Relaxed point defects in Te2S (C2)

Each is one defect in a periodic cell, named by the atoms that it adds and removes. Nearby atoms may have rearranged, and its site needn't be the most stable one. Unless it was free, the lattice is the bulk crystal's, which may come from another functional.

One interstitial H atom (HS16Te32, charge +1), relaxed in HSE06:
49
Lattice="-7.3612 9.0091 0.0723 7.3612 9.0091 -0.0723 -7.1678 0 -10.7702" pbc="T T T"
S -3.461 7.562 -10.79
S -7.193 9.875 -10.755
S -7.181 14.353 -10.767
S -7.345 0.525 -10.673
S -10.751 12.163 -10.708
Te -6.218 3.869 -9.065
Te -9.901 6.097 -9.052
Te -2.525 6.065 -9.058
Te -6.228 8.382 -9.055
Te -2.62 10.658 -9.09
Te -6.231 12.863 -9.053
Te -9.865 10.602 -8.996
Te -6.145 17.077 -8.855
Te -0.841 12.869 -7.185
Te -4.472 1.642 -7.111
Te -4.511 6.135 -7.115
Te -0.843 8.27 -7.102
Te -8.206 8.373 -7.107
Te -4.548 10.627 -7.113
Te -8.187 12.881 -7.069
Te -4.513 15.087 -7.124
S -3.572 3.122 -5.376
S -7.294 5.334 -5.363
S 0.095 5.36 -5.409
S -3.583 7.617 -5.377
S -7.284 9.819 -5.35
S 0.047 9.805 -5.393
S -3.545 12.078 -5.388
S -3.61 16.593 -5.38
Te -2.67 1.584 -3.682
Te -2.639 6.116 -3.668
Te -6.356 8.286 -3.67
Te 1.031 8.356 -3.668
Te -2.54 10.581 -3.7
Te 1.051 12.863 -3.732
Te -2.652 15.075 -3.69
Te -6.294 12.882 -3.635
Te -1.089 17.066 -1.954
Te 2.733 10.623 -1.787
Te -0.9 3.86 -1.74
Te -4.622 6.097 -1.726
Te 2.741 6.107 -1.743
Te -0.944 8.389 -1.72
Te -4.468 10.765 -1.721
Te -0.901 12.872 -1.749
H -6.362 9.84 -0.43
S -0.014 5.357 -0.001
S -3.725 7.581 0.035
S 3.637 12.124 -0.043

One interstitial H atom (HS16Te32, charge -1), loosely relaxed in HSE06:
49
Lattice="-7.3612 9.0091 0.0723 7.3612 9.0091 -0.0723 -7.1678 0 -10.7702" pbc="T T T"
S -7.209 5.333 -10.754
S -3.56 7.629 -10.761
S -7.168 9.836 -10.757
S -10.503 7.391 -10.68
H -12.278 9.195 -10.679
S -3.413 12.027 -10.738
S -10.782 12.13 -10.726
S -7.142 14.332 -10.727
Te -13.305 8.685 -9.436
Te -6.211 3.813 -9.068
Te -2.577 6.176 -9.029
Te -6.237 8.354 -9.024
Te -9.845 10.617 -9.024
Te -6.137 12.837 -9.034
Te -9.753 5.873 -8.918
Te -2.428 10.342 -8.836
Te -4.523 1.626 -7.184
Te -0.934 8.363 -7.15
Te -4.611 6.133 -7.087
Te -8.218 8.335 -7.063
Te -0.755 12.746 -7.1
Te -8.155 12.912 -7.095
Te -4.453 15.111 -7.141
Te -4.529 10.672 -7.044
S -3.613 3.104 -5.414
S 0.064 5.43 -5.439
S 0.103 9.864 -5.439
S -3.532 12.147 -5.356
S -3.549 16.568 -5.376
S -7.294 5.298 -5.315
S -3.851 7.589 -5.298
S -7.36 9.823 -5.301
Te 1.038 8.394 -3.751
Te -2.682 1.627 -3.685
Te -2.695 6.139 -3.671
Te -2.559 10.639 -3.682
Te -6.341 12.958 -3.652
Te -6.445 8.364 -3.555
Te 1.115 12.865 -3.649
Te -2.649 15.081 -3.637
Te -0.98 3.917 -1.772
Te 2.725 6.14 -1.752
Te -0.895 8.357 -1.755
Te -4.544 10.697 -1.723
Te 2.764 10.713 -1.722
Te -0.874 12.879 -1.7
Te -1.124 17.421 -1.734
Te -4.548 6.103 -1.606
S -0.359 0.994 -0.024
